Relaxed point defects in InSe (P63/mmc)

Each is one defect in a periodic cell, named by the atoms that it adds and removes. Nearby atoms may have rearranged, and its site needn't be the most stable one. Unless it was free, the lattice is the bulk crystal's, which may come from another functional.

Na in place of one In atom (In27NaSe28, charge -2), relaxed in r2SCAN+rVV10:
56
Lattice="-8.0333 6.9571 0 -10.0416 -3.4785 0 -2.0083 3.4785 16.9305" pbc="T T T"
Se -2.249 1.04 1.398
Se -10.066 1.413 1.391
Se -15.848 4.507 1.388
Se -14.056 1.098 1.653
Se -6.122 1.19 1.653
Se -12.051 4.637 1.697
Se -8.001 4.695 1.672
Na -10.048 -1.167 2.339
In -6.103 -1.181 2.839
In -3.997 2.234 2.858
In -12.002 2.265 2.853
In -8.159 2.327 2.863
In -16.009 2.407 2.865
In -10.041 5.887 2.858
In -10.063 -1.176 5.392
In -11.997 2.271 5.644
In -8.12 2.302 5.648
In -3.985 2.265 5.645
In -16.047 2.39 5.65
In -14.137 5.764 5.633
In -10.053 5.882 5.647
Se -14.062 1.137 6.886
Se -6.066 1.161 6.879
Se -12.069 4.636 6.866
Se -8.038 4.66 6.875
Se -10.053 1.143 6.997
Se -2.029 1.169 7.01
Se -16.089 4.645 6.994
Se -8.026 2.316 10.05
Se -18.067 5.809 10.046
Se -14.034 5.802 10.05
Se -10.036 5.78 10.042
Se -6.007 5.789 10.042
Se -12.049 2.323 10.071
Se -4.015 2.333 10.054
In -10.037 1.165 11.329
In -6.02 1.164 11.321
In -16.06 4.64 11.295
In -12.044 4.642 11.341
In -8.023 4.638 11.311
In -4.017 4.641 11.347
In -10.038 8.109 11.292
In -10.016 1.159 14.118
In -16.059 4.635 14.074
In -12.041 4.647 14.13
In -8.008 4.642 14.09
In -4.009 4.625 14.135
In -14.042 8.116 14.102
In -10.03 8.102 14.072
Se -18.066 5.776 15.348
Se -12.028 2.315 15.379
Se -8 2.332 15.37
Se -14.066 5.797 15.366
Se -10.005 5.799 15.365
Se -6.014 5.812 15.369
Se -12.02 9.248 15.372

Na in place of one In atom (In27NaSe28), relaxed in r2SCAN+rVV10:
56
Lattice="-8.0333 6.9571 0 -10.0416 -3.4785 0 -2.0083 3.4785 16.9305" pbc="T T T"
Se -14.116 1.162 1.512
Se -6.093 1.18 1.526
Se -12.107 4.66 1.513
Se -8.055 4.668 1.52
Se -8.149 -2.25 1.649
Se -10.093 1.12 1.614
Se -2.005 1.219 1.621
In -6.104 -1.162 2.742
In -12.065 2.32 2.708
In -8.128 2.334 2.73
In -4.042 2.302 2.729
In -16.085 2.392 2.737
In -10.086 5.855 2.705
Na -10.111 -1.125 3.306
In -7.981 2.342 5.514
In -12.188 2.359 5.493
In -4.082 2.397 5.517
In -10.031 5.694 5.486
In -6.076 5.743 5.524
In -14.014 5.892 5.523
Se -2.172 1.058 6.844
Se -12.074 4.654 6.834
Se -14.098 1.175 6.883
Se -6.043 1.2 6.881
Se -10.089 1.376 6.878
Se -15.891 4.547 6.929
Se -8.055 4.635 6.877
In -10.042 -1.143 7.302
Se -12.062 2.318 10.007
Se -8.016 2.324 10.011
Se -4.022 2.321 10.007
Se -14.026 5.812 10.003
Se -10.026 5.772 9.999
Se -6.002 5.77 10.015
Se -18.066 5.802 10.09
In -6.027 1.162 11.306
In -10.041 1.264 11.312
In -15.969 4.588 11.29
In -12.042 4.633 11.295
In -8.02 4.643 11.304
In -4.002 4.621 11.32
In -10.122 8.057 11.295
In -10.034 1.162 14.102
In -16.051 4.632 14.077
In -12.038 4.621 14.084
In -8.02 4.631 14.084
In -3.996 4.631 14.103
In -14.045 8.109 14.087
In -10.033 8.106 14.083
Se -8.015 2.313 15.347
Se -18.058 5.786 15.323
Se -14.042 5.785 15.336
Se -10.026 5.788 15.338
Se -6.009 5.796 15.34
Se -12.031 9.262 15.348
Se -12.03 2.314 15.366

Na in place of one In atom (In27NaSe28, charge +2), loosely relaxed in r2SCAN+rVV10:
56
Lattice="-8.0333 6.9571 0 -10.0416 -3.4785 0 -2.0083 3.4785 16.9305" pbc="T T T"
Se -8.071 4.796 1.45
Se -14.112 1.285 1.538
Se -12.068 4.818 1.456
Se -10.04 1.156 1.555
Se -6.009 1.208 1.584
Se -8.25 -2.101 1.657
Se -1.654 1.414 2.428
In -11.973 2.447 2.603
In -3.982 2.421 2.623
In -8.101 2.459 2.621
In -16.145 2.528 2.713
In -6.107 -1.171 2.757
In -10.056 5.826 2.817
Na -9.717 -0.577 3.818
In -12.151 2.384 5.388
In -7.912 2.369 5.41
In -14.015 5.755 5.548
In -6.122 5.758 5.498
In -3.934 2.288 5.579
In -10.028 5.594 5.603
Se -10.039 1.048 6.389
Se -14.066 1.14 6.712
Se -6.012 1.148 6.752
Se -12.081 4.55 6.895
Se -8.007 4.551 6.905
Se -15.853 4.453 7.003
Se -10.239 7.877 6.987
In -10.037 -1.296 7.447
Se -12.07 2.299 9.932
Se -8.032 2.297 9.952
Se -4.049 2.29 9.974
Se -10.029 5.743 9.996
Se -6.011 5.741 9.981
Se -14.044 5.807 9.97
Se -18.084 5.787 10.135
In -6.059 1.147 11.281
In -10.068 1.29 11.286
In -15.956 4.549 11.273
In -12.069 4.599 11.254
In -8.016 4.601 11.278
In -3.999 4.597 11.266
In -10.168 8.025 11.292
In -4.024 4.608 14.049
In -10.086 1.143 14.077
In -16.074 4.599 14.059
In -12.078 4.592 14.057
In -8.047 4.598 14.073
In -14.088 8.088 14.072
In -10.076 8.08 14.075
Se -12.083 2.29 15.346
Se -8.064 2.276 15.331
Se -18.087 5.763 15.289
Se -14.075 5.762 15.321
Se -10.063 5.755 15.313
Se -6.026 5.762 15.321
Se -12.075 9.255 15.321

Na in place of one In atom (In27NaSe28, charge +1, atomic moments summing to 0.6 μB), relaxed in r2SCAN+rVV10:
56
Lattice="-8.0333 6.9571 0 -10.0416 -3.4785 0 -2.0083 3.4785 16.9305" pbc="T T T"
Se -14.123 1.214 1.499
Se -10.03 1.224 1.53
Se -12.066 4.78 1.542
Se -8.016 4.779 1.475
Se -6.007 1.227 1.553
Se -8.167 -2.163 1.737
Se -1.859 1.363 1.768
In -12.035 2.379 2.599
In -8.067 2.441 2.648
In -10.012 5.946 2.707
In -6.093 -1.108 2.763
In -3.98 2.379 2.761
In -16.064 2.453 2.766
Na -10.011 -0.851 3.487
In -12.215 2.324 5.392
In -7.896 2.377 5.438
In -9.988 5.723 5.503
In -4.009 2.346 5.559
In -6.066 5.723 5.555
In -14.049 5.826 5.581
Se -10.036 0.843 5.99
Se -12.023 4.565 6.762
Se -14.052 1.147 6.865
Se -6.043 1.172 6.853
Se -8.058 4.584 6.89
Se -2.212 0.976 6.974
Se -15.843 4.457 7.034
In -10.033 -1.273 7.441
Se -12.06 2.302 9.983
Se -8.05 2.3 9.99
Se -4.047 2.312 10.012
Se -14.034 5.798 10.014
Se -10.036 5.752 10.018
Se -6.017 5.754 10.024
Se -18.082 5.81 10.145
In -6.06 1.153 11.304
In -10.063 1.293 11.35
In -15.965 4.564 11.311
In -12.055 4.606 11.308
In -8.03 4.61 11.309
In -4.002 4.613 11.315
In -10.16 8.036 11.308
In -10.057 1.159 14.14
In -16.064 4.614 14.1
In -12.054 4.603 14.105
In -8.021 4.61 14.096
In -4.005 4.624 14.103
In -14.07 8.103 14.09
In -10.049 8.09 14.097
Se -18.075 5.772 15.333
Se -14.058 5.782 15.349
Se -10.03 5.77 15.346
Se -12.058 2.302 15.399
Se -8.028 2.301 15.377
Se -6.014 5.775 15.359
Se -12.051 9.253 15.35

Na in place of one In atom (In63NaSe64, charge -1, atomic moments summing to 0.5 μB), relaxed in r2SCAN+rVV10:
128
Lattice="16.0666 0 0 8.0333 13.9141 0 0 0 16.9305" pbc="T T T"
Se 2.159 1.071 1.452
Se 13.872 1.065 1.463
Se 16.046 4.838 1.454
Se 6.041 1.172 1.566
Se 9.983 1.167 1.569
Se 8.011 4.643 1.574
Se 12.024 4.633 1.575
Se 3.993 4.653 1.573
Se 6.007 8.126 1.575
Se 10.025 8.122 1.575
Se 14.016 8.146 1.569
Se 18.079 8.153 1.568
Se 8.02 11.602 1.577
Se 12.05 11.566 1.565
Se 16.049 11.598 1.566
Se 20.053 11.565 1.573
Na 16.048 2.324 2.463
In 3.973 2.297 2.791
In 8.013 2.324 2.847
In 12.051 2.278 2.803
In 5.993 5.801 2.832
In 10.031 5.796 2.832
In 14.077 5.793 2.795
In 18.003 5.806 2.8
In 8.019 9.296 2.834
In 12.035 9.284 2.847
In 16.045 9.273 2.82
In 10.054 12.804 2.797
In 14.037 12.766 2.817
In 18.063 12.761 2.821
In 22.059 12.797 2.803
In 20.064 9.282 2.851
In 4.014 2.33 5.578
In 8.014 2.329 5.626
In 12.007 2.319 5.589
In 6.008 5.809 5.617
In 10.016 5.802 5.617
In 14.023 5.813 5.582
In 18.06 5.821 5.587
In 8.021 9.276 5.619
In 12.03 9.277 5.626
In 16.045 9.276 5.61
In 20.07 9.277 5.63
In 10.039 12.744 5.585
In 22.071 12.74 5.59
In 14.04 12.765 5.608
In 18.063 12.756 5.612
In 16.043 2.323 5.747
Se 2.039 1.138 6.905
Se 13.987 1.133 6.912
Se 6.004 1.168 6.892
Se 10.013 1.157 6.898
Se 3.993 4.645 6.876
Se 8.009 4.648 6.904
Se 12.026 4.637 6.879
Se 16.041 4.7 6.909
Se 6.015 8.122 6.905
Se 10.021 8.115 6.904
Se 14.038 8.118 6.895
Se 18.054 8.127 6.897
Se 8.023 11.601 6.881
Se 12.04 11.597 6.894
Se 16.047 11.599 6.882
Se 20.066 11.596 6.899
Se 4.012 2.317 10.034
Se 8.032 2.32 10.032
Se 12.053 2.316 10.035
Se 16.065 2.318 10.044
Se 6.026 5.799 10.026
Se 10.037 5.799 10.026
Se 14.06 5.795 10.034
Se 18.069 5.795 10.034
Se 8.032 9.273 10.026
Se 12.048 9.275 10.031
Se 16.065 9.276 10.032
Se 20.084 9.275 10.033
Se 10.041 12.759 10.034
Se 14.058 12.754 10.031
Se 18.074 12.753 10.032
Se 22.091 12.758 10.033
In 2.007 1.159 11.32
In 6.023 1.159 11.305
In 10.039 1.158 11.305
In 14.056 1.157 11.32
In 4.017 4.639 11.3
In 8.031 4.64 11.304
In 12.044 4.639 11.3
In 16.064 4.637 11.32
In 6.025 8.115 11.304
In 10.038 8.115 11.304
In 14.056 8.116 11.305
In 18.072 8.116 11.305
In 8.032 11.591 11.3
In 12.049 11.594 11.304
In 16.065 11.594 11.307
In 20.082 11.594 11.306
In 2.007 1.158 14.112
In 6.023 1.161 14.093
In 10.041 1.16 14.092
In 14.057 1.158 14.111
In 4.017 4.64 14.085
In 8.031 4.639 14.091
In 12.045 4.639 14.084
In 16.064 4.636 14.112
In 6.025 8.115 14.092
In 10.039 8.114 14.091
In 14.055 8.113 14.093
In 18.074 8.113 14.093
In 8.033 11.591 14.085
In 12.047 11.594 14.092
In 16.065 11.594 14.095
In 20.084 11.594 14.093
Se 4.023 2.329 15.362
Se 8.033 2.321 15.361
Se 12.042 2.328 15.361
Se 16.066 2.318 15.383
Se 6.024 5.798 15.363
Se 10.04 5.797 15.363
Se 14.045 5.798 15.363
Se 18.084 5.799 15.363
Se 8.033 9.276 15.363
Se 12.047 9.275 15.361
Se 16.065 9.274 15.364
Se 20.084 9.274 15.362
Se 10.038 12.744 15.363
Se 22.096 12.743 15.363
Se 14.056 12.756 15.363
Se 18.076 12.755 15.364
